Relaxed crystal structures

CePt2Si (Cmcm), relaxed in r2SCAN:
{"group": "Cmcm", "cell": {"a": 4.087, "b": 18.441, "c": 4.139}, "sites": [["Ce", "4c", 0, 0.1011, 0.25], ["Si", "4c", 0, 0.3215, 0.25], ["Pt", "4c", 0, 0.4497, 0.25], ["Pt", "4c", 0, 0.7509, 0.25]]}

YPt2Si (Cmcm), relaxed in r2SCAN:
{"group": "Cmcm", "cell": {"a": 3.984, "b": 18.077, "c": 4.109}, "sites": [["Y", "4c", 0, 0.1005, 0.25], ["Si", "4c", 0, 0.326, 0.25], ["Pt", "4c", 0, 0.4536, 0.25], ["Pt", "4c", 0, 0.752, 0.25]]}

YPt2Si (Cmcm), relaxed in PBE:
{"group": "Cmcm", "cell": {"a": 3.992, "b": 18.239, "c": 4.127}, "sites": [["Y", "4c", 0, 0.1008, 0.25], ["Si", "4c", 0, 0.3263, 0.25], ["Pt", "4c", 0, 0.4535, 0.25], ["Pt", "4c", 0, 0.7517, 0.25]]}

LaPt2Si (Cmcm), relaxed in PBE:
{"group": "Cmcm", "cell": {"a": 4.173, "b": 18.451, "c": 4.207}, "sites": [["La", "4c", 0, 0.102, 0.25], ["Si", "4c", 0, 0.3207, 0.25], ["Pt", "4c", 0, 0.4505, 0.25], ["Pt", "4c", 0, 0.7516, 0.25]]}

LaRhPtSi (Cmcm), relaxed in r2SCAN:
{"group": "Cmcm", "cell": {"a": 4.088, "b": 18.398, "c": 4.126}, "sites": [["La", "4c", 0, 0.1018, 0.25], ["Si", "4c", 0, 0.3168, 0.25], ["Pt", "4c", 0, 0.4485, 0.25], ["Rh", "4c", 0, 0.7503, 0.25]]}

ThRhPtSi (Cmcm), relaxed in r2SCAN:
{"group": "Cmcm", "cell": {"a": 4.004, "b": 18.58, "c": 4.084}, "sites": [["Th", "4c", 0, 0.105, 0.25], ["Si", "4c", 0, 0.3181, 0.25], ["Pt", "4c", 0, 0.4489, 0.25], ["Rh", "4c", 0, 0.7499, 0.25]]}

ThRh2Si (Cmcm), relaxed in r2SCAN:
{"group": "Cmcm", "cell": {"a": 3.973, "b": 18.558, "c": 4.028}, "sites": [["Th", "4c", 0, 0.099, 0.25], ["Si", "4c", 0, 0.3191, 0.25], ["Rh", "4c", 0, 0.4471, 0.25], ["Rh", "4c", 0, 0.7499, 0.25]]}

YRhPtSi (Cmcm), relaxed in r2SCAN:
{"group": "Cmcm", "cell": {"a": 3.954, "b": 17.836, "c": 4.076}, "sites": [["Y", "4c", 0, 0.1025, 0.25], ["Si", "4c", 0, 0.3207, 0.25], ["Pt", "4c", 0, 0.452, 0.25], ["Rh", "4c", 0, 0.7492, 0.25]]}

LuRhPtSi (Cmcm), relaxed in r2SCAN:
{"group": "Cmcm", "cell": {"a": 3.875, "b": 17.771, "c": 4.057}, "sites": [["Lu", "4c", 0, 0.1013, 0.25], ["Si", "4c", 0, 0.3218, 0.25], ["Pt", "4c", 0, 0.4521, 0.25], ["Rh", "4c", 0, 0.7483, 0.25]]}

GdRhPtSi (Cmcm), relaxed in r2SCAN:
{"group": "Cmcm", "cell": {"a": 3.985, "b": 17.916, "c": 4.081}, "sites": [["Gd", "4c", 0, 0.1023, 0.25], ["Si", "4c", 0, 0.32, 0.25], ["Pt", "4c", 0, 0.4515, 0.25], ["Rh", "4c", 0, 0.7495, 0.25]]}

CeIrSi2 (Cmcm), relaxed in r2SCAN:
{"group": "Cmcm", "cell": {"a": 4.22, "b": 16.786, "c": 4.188}, "sites": [["Ce", "4c", 0, 0.1061, 0.25], ["Ir", "4c", 0, 0.3222, 0.25], ["Si", "4c", 0, 0.4627, 0.25], ["Si", "4c", 0, 0.7503, 0.25]]}

YIrPtSi (Cmcm), relaxed in r2SCAN:
{"group": "Cmcm", "cell": {"a": 3.988, "b": 17.789, "c": 4.078}, "sites": [["Y", "4c", 0, 0.1038, 0.25], ["Si", "4c", 0, 0.3216, 0.25], ["Pt", "4c", 0, 0.4525, 0.25], ["Ir", "4c", 0, 0.7495, 0.25]]}

LaIrPtSi (Cmcm), relaxed in r2SCAN:
{"group": "Cmcm", "cell": {"a": 4.099, "b": 18.4, "c": 4.124}, "sites": [["La", "4c", 0, 0.1025, 0.25], ["Si", "4c", 0, 0.3177, 0.25], ["Pt", "4c", 0, 0.4487, 0.25], ["Ir", "4c", 0, 0.7503, 0.25]]}

CeRhSi2 (Cmcm), relaxed in r2SCAN:
{"group": "Cmcm", "cell": {"a": 4.236, "b": 16.81, "c": 4.162}, "sites": [["Ce", "4c", 0, 0.1061, 0.25], ["Rh", "4c", 0, 0.3209, 0.25], ["Si", "4c", 0, 0.4615, 0.25], ["Si", "4c", 0, 0.7506, 0.25]]}
